Relaxed structures: Fm-3m PbSe(100) on I4/mcm RbN3(001)

2 cells of PbSe(100) on 1 of RbN3(001), with [010] along [010]; the film is strained by +1.8% and +1.8% in the plane and −0.3% along its normal. The learned potential PET-MAD placed the film on the substrate, for up to three pairs of terminations. DFT then relaxed up to 6 Å on each side of the interface, with the rest of the substrate held and the rest of the film rigid, and the same atoms of each slab alone.

The strained slab of Fm-3m PbSe(100) alone (16 Pb and 16 Se atoms), relaxed in r2SCAN+rVV10:
32
Lattice="6.255 0 0 0 6.255 0 0 0 34.56" pbc="T T F"
Se 1.643 1.572 6.591
Se 4.746 4.706 6.596
Pb 4.713 1.731 6.653
Pb 1.676 4.857 6.651
Pb 1.63 1.647 9.506
Se 4.749 1.614 9.533
Se 1.639 4.742 9.532
Pb 4.753 4.772 9.509
Se 1.627 1.631 12.678
Pb 4.755 1.631 12.678
Pb 1.627 4.759 12.678
Se 4.755 4.759 12.678
Pb 1.627 1.631 15.741
Se 4.755 1.631 15.741
Se 1.627 4.759 15.741
Pb 4.755 4.759 15.741
Se 1.627 1.631 18.804
Pb 4.755 1.631 18.804
Pb 1.627 4.759 18.804
Se 4.755 4.759 18.804
Pb 1.627 1.631 21.867
Se 4.755 1.631 21.867
Se 1.627 4.759 21.867
Pb 4.755 4.759 21.867
Se 1.629 1.615 25.057
Pb 4.76 1.624 25.096
Se 4.756 4.742 25.057
Pb 1.632 4.752 25.096
Pb 1.622 1.639 27.914
Pb 4.75 4.766 27.914
Se 4.759 1.616 27.975
Se 1.632 4.744 27.975

The interface (30 N, 16 Pb, 10 Rb and 16 Se atoms), relaxed in r2SCAN+rVV10:
72
Lattice="6.255 0 0 0 6.255 0 0 0 56" pbc="T T F"
Rb 0.004 6.223 6.948
N 0.771 2.215 8.546
N 4.026 0.763 8.566
N 0.013 3.112 8.575
N 5.507 4.008 8.604
N 2.243 5.487 8.578
N 3.134 6.253 8.572
Rb 3.127 3.127 10.3
Rb 0.002 0.003 10.529
N 3.127 0 12.306
N 2.291 0.836 12.306
N 5.419 2.291 12.306
N 0 3.127 12.306
N 0.836 3.964 12.306
N 3.964 5.419 12.306
Rb 0 0 14.146
Rb 3.127 3.127 14.146
N 3.127 0 15.985
N 3.964 0.836 15.985
N 0.836 2.291 15.985
N 0 3.127 15.985
N 5.419 3.964 15.985
N 2.291 5.419 15.985
Rb 0 0 17.824
Rb 3.127 3.127 17.824
N 2.334 0.84 19.695
N 5.438 2.294 19.657
N 0.015 3.126 19.658
N 0.849 3.957 19.661
N 3.98 5.411 19.715
N 3.158 6.253 19.704
Rb 0.087 6.251 21.427
Rb 3.104 3.129 21.696
N 5.817 3.536 22.93
N 3.913 0.597 22.993
N 3.081 6.094 23.343
N 0.145 2.789 23.626
N 2.263 5.322 23.692
N 0.748 2.033 24.304
Rb 5.875 5.699 24.812
Pb 1.161 1.582 27.389
Se 4.156 1.401 27.48
Pb 3.997 4.337 27.627
Se 1.122 4.423 27.586
Se 1.068 1.342 30.417
Pb 4.216 1.31 30.413
Pb 1.031 4.494 30.497
Se 4.183 4.452 30.471
Pb 1.068 1.335 33.602
Se 4.196 1.335 33.602
Se 1.068 4.462 33.602
Pb 4.196 4.462 33.602
Se 1.068 1.335 36.665
Pb 4.196 1.335 36.665
Pb 1.068 4.462 36.665
Se 4.196 4.462 36.665
Pb 1.068 1.335 39.728
Se 4.196 1.335 39.728
Se 1.068 4.462 39.728
Pb 4.196 4.462 39.728
Se 1.068 1.335 42.791
Pb 4.196 1.335 42.791
Pb 1.068 4.462 42.791
Se 4.196 4.462 42.791
Pb 1.073 1.328 46.02
Se 4.197 1.318 45.98
Se 1.07 4.446 45.98
Pb 4.201 4.455 46.02
Pb 4.191 1.342 48.838
Pb 1.063 4.47 48.838
Se 1.073 1.32 48.898
Se 4.2 4.447 48.898
